Relaxed structures from a DFT study of CF3C(O)CO adsorbed on Rh(211)

They can include metastable forms and reference structures, such as a clean host or a free molecule. Learned potentials proposed many of the starting structures, and made any amorphous part.

A slab (C3F3O2Rh72), relaxed in rev-vdW-DF2 with the first 36 atoms held:
80
Lattice="10.4379 0 0 -2.0876 10.227 0 0 0 25" pbc="T T F"
Rh 9.394 0.852 6
Rh 7.307 2.557 6
Rh 5.219 4.261 6
Rh 3.131 5.966 6
Rh 1.044 7.67 6
Rh -1.044 9.375 6
Rh 3.479 0 6.778
Rh 1.392 1.704 6.778
Rh -0.696 3.409 6.778
Rh 7.654 5.114 6.778
Rh 5.567 6.818 6.778
Rh 3.479 8.523 6.778
Rh 5.915 0.852 7.556
Rh 3.827 2.557 7.556
Rh 1.74 4.261 7.556
Rh -0.348 5.966 7.556
Rh 8.002 7.67 7.556
Rh 5.915 9.375 7.556
Rh 0 0 8.334
Rh 8.35 1.704 8.334
Rh 6.263 3.409 8.334
Rh 4.175 5.114 8.334
Rh 2.088 6.818 8.334
Rh 0 8.523 8.334
Rh 2.436 0.852 9.112
Rh 0.348 2.557 9.112
Rh 8.698 4.261 9.112
Rh 6.611 5.966 9.112
Rh 4.523 7.67 9.112
Rh 2.436 9.375 9.112
Rh 6.959 0 9.89
Rh 4.871 1.704 9.89
Rh 2.783 3.409 9.89
Rh 0.696 5.114 9.89
Rh -1.392 6.818 9.89
Rh 6.959 8.523 9.89
Rh 9.389 0.838 10.649
Rh 7.294 2.546 10.647
Rh 3.123 5.959 10.649
Rh 5.204 4.255 10.656
Rh 1.032 7.666 10.653
Rh -1.056 9.359 10.653
Rh 1.367 1.678 11.401
Rh 9.728 3.381 11.4
Rh 7.634 5.088 11.398
Rh 5.545 6.797 11.396
Rh 3.458 8.504 11.398
Rh 1.356 10.214 11.437
Rh 5.921 0.847 12.175
Rh 3.815 2.548 12.18
Rh 1.728 4.248 12.185
Rh -0.342 5.966 12.174
Rh 7.993 7.666 12.175
Rh 5.912 9.368 12.178
Rh 8.327 1.737 12.988
Rh 6.257 3.415 13.026
Rh 4.169 5.114 13.037
Rh 2.089 6.822 13.038
Rh -0.003 8.52 13.019
Rh 8.342 10.21 13.112
Rh 8.693 4.267 13.693
Rh 6.597 5.966 13.693
Rh 4.497 7.648 13.694
Rh 2.473 9.371 13.697
Rh 2.472 0.856 13.762
Rh 0.328 2.566 13.818
Rh 4.893 1.691 14.417
Rh 2.806 3.406 14.427
Rh 0.656 5.116 14.42
Rh 9.013 6.776 14.412
Rh 6.959 0.008 14.452
Rh 6.923 8.408 14.47
C 9.906 0.625 14.92
O 8.833 0.202 15.533
C 0.485 1.441 15.63
O 1.751 1.003 15.676
F 9.273 2.701 16.83
C 0.071 2.16 16.918
F 0.941 3.164 17.21
F 0.074 1.308 17.968

A slab (C3F3O2Rh72), relaxed in rev-vdW-DF2 with the first 36 atoms held:
80
Lattice="10.4379 0 0 -2.0876 10.227 0 0 0 25" pbc="T T F"
Rh 9.394 0.852 6
Rh 7.307 2.557 6
Rh 5.219 4.261 6
Rh 3.131 5.966 6
Rh 1.044 7.67 6
Rh -1.044 9.375 6
Rh 3.479 0 6.778
Rh 1.392 1.704 6.778
Rh -0.696 3.409 6.778
Rh 7.654 5.114 6.778
Rh 5.567 6.818 6.778
Rh 3.479 8.523 6.778
Rh 5.915 0.852 7.556
Rh 3.827 2.557 7.556
Rh 1.74 4.261 7.556
Rh -0.348 5.966 7.556
Rh 8.002 7.67 7.556
Rh 5.915 9.375 7.556
Rh 0 0 8.334
Rh 8.35 1.704 8.334
Rh 6.263 3.409 8.334
Rh 4.175 5.114 8.334
Rh 2.088 6.818 8.334
Rh 0 8.523 8.334
Rh 2.436 0.852 9.112
Rh 0.348 2.557 9.112
Rh 8.698 4.261 9.112
Rh 6.611 5.966 9.112
Rh 4.523 7.67 9.112
Rh 2.436 9.375 9.112
Rh 6.959 0 9.89
Rh 4.871 1.704 9.89
Rh 2.783 3.409 9.89
Rh 0.696 5.114 9.89
Rh -1.392 6.818 9.89
Rh 6.959 8.523 9.89
Rh 3.121 5.957 10.646
Rh 9.384 0.846 10.651
Rh 7.29 2.541 10.661
Rh 5.213 4.245 10.661
Rh 1.03 7.662 10.66
Rh -1.047 9.364 10.656
Rh 1.375 1.681 11.39
Rh 9.702 3.395 11.43
Rh 7.628 5.084 11.408
Rh 5.548 6.788 11.396
Rh 3.46 8.502 11.4
Rh 1.376 10.21 11.394
Rh 5.907 0.855 12.186
Rh 3.83 2.557 12.183
Rh 1.74 4.257 12.167
Rh -0.352 5.974 12.171
Rh 7.999 7.668 12.179
Rh 5.918 9.373 12.173
Rh 8.363 1.698 13.031
Rh 4.155 5.122 13.009
Rh 2.087 6.818 13.025
Rh -2.082 10.217 13.033
Rh -0.017 8.502 13.062
Rh 6.289 3.417 13.205
Rh 2.42 0.827 13.696
Rh 0.366 2.518 13.687
Rh 8.792 4.233 13.728
Rh 4.503 7.671 13.696
Rh 2.423 9.371 13.697
Rh 6.568 6.019 13.761
Rh 2.734 3.368 14.408
Rh 0.744 5.076 14.409
Rh 9.026 6.749 14.445
Rh 6.917 8.539 14.421
Rh 4.839 10.186 14.41
Rh 4.818 1.632 14.477
C 6.156 3.872 15.123
C 6.857 5.096 15.618
O 8.23 5.029 15.655
O 5.388 3.171 15.837
F 4.942 5.925 16.777
C 6.281 5.763 16.868
F 6.833 6.994 17.066
F 6.536 5.035 17.978

A slab (C3F3O2Rh72), relaxed in rev-vdW-DF2 with the first 36 atoms held:
80
Lattice="10.4379 0 0 -2.0876 10.227 0 0 0 25" pbc="T T F"
Rh 9.394 0.852 6
Rh 7.307 2.557 6
Rh 5.219 4.261 6
Rh 3.131 5.966 6
Rh 1.044 7.67 6
Rh -1.044 9.375 6
Rh 3.479 0 6.778
Rh 1.392 1.704 6.778
Rh -0.696 3.409 6.778
Rh 7.654 5.114 6.778
Rh 5.567 6.818 6.778
Rh 3.479 8.523 6.778
Rh 5.915 0.852 7.556
Rh 3.827 2.557 7.556
Rh 1.74 4.261 7.556
Rh -0.348 5.966 7.556
Rh 8.002 7.67 7.556
Rh 5.915 9.375 7.556
Rh 0 0 8.334
Rh 8.35 1.704 8.334
Rh 6.263 3.409 8.334
Rh 4.175 5.114 8.334
Rh 2.088 6.818 8.334
Rh 0 8.523 8.334
Rh 2.436 0.852 9.112
Rh 0.348 2.557 9.112
Rh 8.698 4.261 9.112
Rh 6.611 5.966 9.112
Rh 4.523 7.67 9.112
Rh 2.436 9.375 9.112
Rh 6.959 0 9.89
Rh 4.871 1.704 9.89
Rh 2.783 3.409 9.89
Rh 0.696 5.114 9.89
Rh -1.392 6.818 9.89
Rh 6.959 8.523 9.89
Rh 9.383 0.832 10.648
Rh 7.295 2.543 10.641
Rh 3.124 5.955 10.647
Rh 5.213 4.248 10.655
Rh 1.03 7.657 10.654
Rh -1.052 9.358 10.653
Rh 1.373 1.676 11.395
Rh 9.722 3.386 11.388
Rh 7.632 5.086 11.401
Rh 5.553 6.789 11.427
Rh 3.463 8.501 11.398
Rh 1.372 10.204 11.4
Rh 5.918 0.858 12.169
Rh 3.819 2.557 12.173
Rh 1.742 4.26 12.174
Rh -0.353 5.967 12.174
Rh 7.974 7.646 12.196
Rh 5.906 9.385 12.202
Rh 8.377 1.701 12.987
Rh 4.15 5.114 13
Rh 2.094 6.821 13.034
Rh -0.001 8.522 13.034
Rh 8.346 10.217 13.029
Rh 6.269 3.403 13.125
Rh 2.406 0.831 13.703
Rh 0.349 2.546 13.689
Rh 8.748 4.256 13.695
Rh 4.516 7.703 13.709
Rh 2.417 9.351 13.698
Rh 6.586 5.949 13.785
Rh 4.801 1.647 14.444
Rh 2.736 3.374 14.416
Rh 0.679 5.081 14.412
Rh 9.039 6.799 14.418
Rh 6.947 8.492 14.428
Rh 6.935 0.016 14.468
C 6.343 3.584 15.096
O 6.287 4.74 15.585
O 7.17 1.411 15.896
C 6.183 2.315 15.899
F 4.448 3.289 17.242
C 5.532 2.471 17.282
F 5.127 1.273 17.756
F 6.403 2.995 18.173

A slab (C3F3O2Rh72), relaxed in rev-vdW-DF2 with the first 36 atoms held:
80
Lattice="10.4379 0 0 -2.0876 10.227 0 0 0 25" pbc="T T F"
Rh 9.394 0.852 6
Rh 7.307 2.557 6
Rh 5.219 4.261 6
Rh 3.131 5.966 6
Rh 1.044 7.67 6
Rh -1.044 9.375 6
Rh 3.479 0 6.778
Rh 1.392 1.704 6.778
Rh -0.696 3.409 6.778
Rh 7.654 5.114 6.778
Rh 5.567 6.818 6.778
Rh 3.479 8.523 6.778
Rh 5.915 0.852 7.556
Rh 3.827 2.557 7.556
Rh 1.74 4.261 7.556
Rh -0.348 5.966 7.556
Rh 8.002 7.67 7.556
Rh 5.915 9.375 7.556
Rh 0 0 8.334
Rh 8.35 1.704 8.334
Rh 6.263 3.409 8.334
Rh 4.175 5.114 8.334
Rh 2.088 6.818 8.334
Rh 0 8.523 8.334
Rh 2.436 0.852 9.112
Rh 0.348 2.557 9.112
Rh 8.698 4.261 9.112
Rh 6.611 5.966 9.112
Rh 4.523 7.67 9.112
Rh 2.436 9.375 9.112
Rh 6.959 0 9.89
Rh 4.871 1.704 9.89
Rh 2.783 3.409 9.89
Rh 0.696 5.114 9.89
Rh -1.392 6.818 9.89
Rh 6.959 8.523 9.89
Rh 9.386 0.846 10.649
Rh 3.126 5.952 10.649
Rh 1.031 7.66 10.647
Rh 7.295 2.553 10.653
Rh 5.207 4.245 10.653
Rh -1.059 9.368 10.656
Rh 1.369 1.683 11.396
Rh 9.72 3.391 11.397
Rh 7.619 5.101 11.437
Rh 5.543 6.791 11.401
Rh 3.465 8.495 11.4
Rh 1.371 10.201 11.398
Rh 5.92 0.853 12.174
Rh 3.818 2.553 12.175
Rh 1.737 4.255 12.178
Rh -0.342 5.961 12.175
Rh 7.99 7.662 12.18
Rh 5.903 9.362 12.185
Rh 10.431 0.001 13.037
Rh 8.351 1.708 13.038
Rh 6.26 3.407 13.019
Rh 2.064 6.851 12.988
Rh -0.006 8.529 13.026
Rh 4.167 5.097 13.112
Rh 2.422 0.852 13.693
Rh 0.322 2.535 13.694
Rh 8.735 4.258 13.697
Rh 2.43 9.381 13.694
Rh 6.647 5.969 13.762
Rh 4.501 7.681 13.816
Rh 6.918 0.003 14.42
Rh 4.837 1.663 14.412
Rh -1.37 6.804 14.417
Rh 6.98 8.519 14.428
Rh 2.748 3.295 14.47
Rh 0.696 5.122 14.451
C 3.643 5.742 14.918
O 2.57 5.316 15.532
C 4.657 6.558 15.63
O 5.925 6.125 15.676
F 3.011 7.832 16.82
C 4.24 7.277 16.918
F 5.117 8.269 17.222
F 4.222 6.421 17.964
